Relaxed point defects in Mn3Al2Ge (Cmmm)

Each is one defect in a periodic cell, named by the atoms that it adds and removes. Nearby atoms may have rearranged, and its site needn't be the most stable one. Unless it was free, the lattice is the bulk crystal's, which may come from another functional.

One Mn vacancy (Al24Ge12Mn35, net moment 3 μB), relaxed in r2SCAN:
71
Lattice="-5.851 -5.8657 7.2792 5.851 -5.8657 7.2792 -23.404 0 14.5585" pbc="T T T"
Mn -1.954 -1.945 3.643
Al -1.944 -3.89 5.452
Al 1.944 -3.89 5.452
Al -3.907 -1.994 5.467
Mn -1.949 -5.866 7.279
Mn 1.949 -5.866 7.279
Mn -3.889 -3.961 7.279
Mn 0 -3.918 7.279
Mn -5.851 -2 7.279
Mn -9.752 -1.948 7.279
Mn -11.702 0 7.279
Ge -7.792 -5.866 9.097
Ge -3.91 -5.866 9.097
Ge 0 -5.866 9.108
Al -9.758 -3.89 9.106
Al -5.851 -3.939 9.073
Al -11.702 -1.984 9.102
Mn -3.897 -7.811 10.922
Mn 0 -7.827 10.936
Mn -9.755 -5.866 10.926
Mn -5.851 -5.866 10.939
Mn -1.947 -5.866 10.926
Mn -11.702 -3.905 10.936
Mn -7.805 -3.921 10.922
Mn -13.656 -1.945 10.915
Al -1.944 -7.86 12.746
Al -5.851 -7.85 12.736
Ge -11.702 -5.866 12.748
Ge -7.809 -5.866 12.739
Ge -3.893 -5.866 12.739
Al -13.646 -3.872 12.746
Al -9.758 -3.872 12.746
Al -15.609 -1.976 12.732
Al 0 -9.805 12.764
Mn -1.962 -9.827 14.558
Mn -7.801 -7.813 14.558
Mn -13.64 -5.866 14.558
Mn -9.764 -5.866 14.558
Mn -15.603 -3.918 14.558
Mn -21.442 -1.904 14.558
Al -7.795 -9.756 16.385
Al -13.646 -7.86 16.371
Al -9.758 -7.86 16.371
Ge -19.511 -5.866 16.378
Ge -15.595 -5.866 16.378
Ge -11.702 -5.866 16.369
Al -21.46 -3.872 16.371
Al -17.553 -3.882 16.381
Al -23.404 -1.926 16.352
Mn -9.748 -9.786 18.202
Mn -15.599 -7.811 18.195
Mn -11.702 -7.827 18.181
Mn -21.457 -5.866 18.191
Mn -17.553 -5.866 18.178
Mn -13.648 -5.866 18.191
Mn -23.404 -3.905 18.181
Mn -19.507 -3.921 18.195
Al -11.702 -9.747 20.015
Al -17.553 -7.792 20.044
Al -13.646 -7.842 20.011
Ge -23.404 -5.866 20.009
Ge -19.494 -5.866 20.02
Ge -15.612 -5.866 20.02
Mn -13.652 -9.784 21.838
Mn -17.553 -9.732 21.838
Mn -23.404 -7.814 21.838
Mn -19.515 -7.77 21.838
Al -19.497 -9.737 23.65
Al -25.348 -7.842 23.665
Al -21.46 -7.842 23.665
Mn -21.45 -9.786 25.474

One Al vacancy (Al23Ge12Mn36, net moment 0.3 μB), relaxed in r2SCAN:
71
Lattice="-5.851 -5.8657 7.2792 5.851 -5.8657 7.2792 -23.404 0 14.5585" pbc="T T T"
Mn -1.968 -1.906 3.64
Al -1.936 -3.871 5.445
Al 1.936 -3.871 5.445
Al -3.905 -1.98 5.466
Mn -3.882 -3.93 7.245
Mn -1.946 -5.863 7.279
Mn 1.946 -5.863 7.279
Mn 0 -3.904 7.265
Mn -9.739 -1.954 7.302
Mn -5.851 -1.953 7.272
Ge 0 -5.868 9.094
Ge -7.777 -5.829 9.119
Ge -3.925 -5.829 9.119
Mn -5.851 -3.99 9.051
Al -9.755 -3.898 9.102
Al -11.702 -1.989 9.104
Mn -3.883 -7.771 10.919
Mn 0 -7.819 10.923
Mn -9.771 -5.875 10.923
Mn -1.931 -5.875 10.923
Mn -11.702 -3.922 10.93
Mn -13.647 -1.944 10.919
Mn -7.837 -3.961 10.95
Al 0 -9.749 12.744
Al -5.851 -7.789 12.715
Al -1.946 -7.846 12.745
Ge -7.804 -5.878 12.744
Ge -3.898 -5.878 12.744
Al -15.6 -1.99 12.741
Ge -11.702 -5.868 12.752
Al -13.642 -3.894 12.755
Al -9.762 -3.894 12.755
Mn -1.969 -9.796 14.524
Mn -17.553 -1.967 14.543
Mn -7.814 -7.82 14.581
Mn -17.553 -5.87 14.587
Mn -13.641 -5.883 14.586
Mn -9.763 -5.883 14.586
Mn -15.599 -3.926 14.562
Mn -21.455 -1.938 14.572
Al -7.798 -9.764 16.381
Al -13.607 -7.908 16.409
Al -9.797 -7.908 16.409
Ge -19.516 -5.874 16.389
Ge -15.59 -5.874 16.389
Ge -11.702 -5.87 16.397
Al -21.461 -3.872 16.392
Al -17.553 -3.887 16.388
Al -23.404 -1.918 16.408
Mn -9.716 -9.827 18.23
Mn -11.702 -7.865 18.221
Mn -15.608 -7.81 18.198
Mn -21.461 -5.863 18.196
Mn -17.553 -5.867 18.207
Mn -13.645 -5.863 18.196
Mn -23.404 -3.858 18.203
Mn -19.504 -3.921 18.206
Al -11.702 -9.818 19.973
Al -17.553 -7.857 20.019
Al -13.655 -7.856 20.02
Ge -23.404 -5.868 20.003
Ge -19.513 -5.87 20.017
Ge -15.593 -5.87 20.017
Mn -13.656 -9.792 21.841
Mn -17.553 -5.877 21.788
Mn -17.553 -9.773 21.864
Mn -19.502 -7.803 21.851
Al -19.496 -9.738 23.671
Al -25.353 -7.838 23.657
Al -21.455 -7.838 23.657
Mn -21.453 -9.786 25.485

One Ge vacancy (Al24Ge11Mn36), relaxed in r2SCAN:
71
Lattice="-5.851 -5.8657 7.2792 5.851 -5.8657 7.2792 -23.404 0 14.5585" pbc="T T T"
Mn -1.955 -1.955 3.638
Al -1.951 -3.888 5.476
Al 1.95 -3.889 5.459
Al -3.901 -1.977 5.461
Mn -5.863 -5.866 7.319
Mn -1.938 -5.866 7.319
Mn 1.95 -5.866 7.286
Mn -3.901 -3.894 7.294
Ge -7.796 -5.866 9.099
Ge -0.005 -5.866 9.099
Al -9.752 -3.876 9.099
Al -5.815 -3.908 9.099
Al -11.708 -1.986 9.099
Mn -3.901 -7.838 10.905
Mn 0.004 -7.82 10.917
Mn -9.752 -5.866 10.912
Mn -5.865 -5.866 10.88
Mn -1.936 -5.866 10.88
Mn -11.698 -3.911 10.917
Mn -7.806 -3.911 10.917
Mn -13.646 -1.938 10.918
Ge -3.901 -5.866 12.643
Al -5.851 -7.844 12.723
Al -1.95 -7.844 12.723
Ge -11.698 -5.866 12.737
Ge -7.806 -5.866 12.737
Al -13.652 -3.888 12.723
Al -9.752 -3.889 12.74
Al -15.603 -1.976 12.738
Al 0 -9.754 12.755
Mn -3.901 -7.805 14.539
Mn -13.661 -5.866 14.545
Mn -5.843 -5.866 14.545
Mn -15.603 -3.927 14.539
Mn -5.847 -9.777 14.56
Mn -1.955 -9.777 14.56
Mn -11.708 -7.804 14.56
Mn -7.795 -7.804 14.56
Mn -9.752 -5.866 14.56
Mn -11.708 -3.927 14.56
Mn -21.454 -1.972 14.573
Al -7.837 -9.774 16.378
Al -13.646 -7.852 16.378
Al -9.752 -7.849 16.378
Ge -19.498 -5.866 16.378
Ge -15.603 -5.866 16.378
Ge -11.708 -5.866 16.378
Al -21.454 -3.882 16.378
Al -17.559 -3.879 16.378
Al -23.368 -1.958 16.378
Mn -9.752 -9.759 18.184
Mn -15.603 -7.805 18.217
Mn -11.708 -7.804 18.197
Mn -21.454 -5.866 18.196
Mn -17.545 -5.866 18.212
Mn -13.66 -5.866 18.212
Mn -23.41 -3.927 18.197
Mn -19.497 -3.927 18.197
Al -11.702 -9.753 20.002
Al -17.553 -7.843 20.034
Al -13.653 -7.843 20.034
Ge -23.4 -5.866 20.02
Ge -19.507 -5.866 20.02
Ge -15.603 -5.866 20.113
Mn -13.646 -9.793 21.839
Mn -23.4 -7.82 21.839
Mn -19.508 -7.82 21.839
Al -19.497 -9.745 23.657
Al -21.454 -7.855 23.657
Al -25.39 -7.824 23.657
Mn -21.454 -9.792 25.496
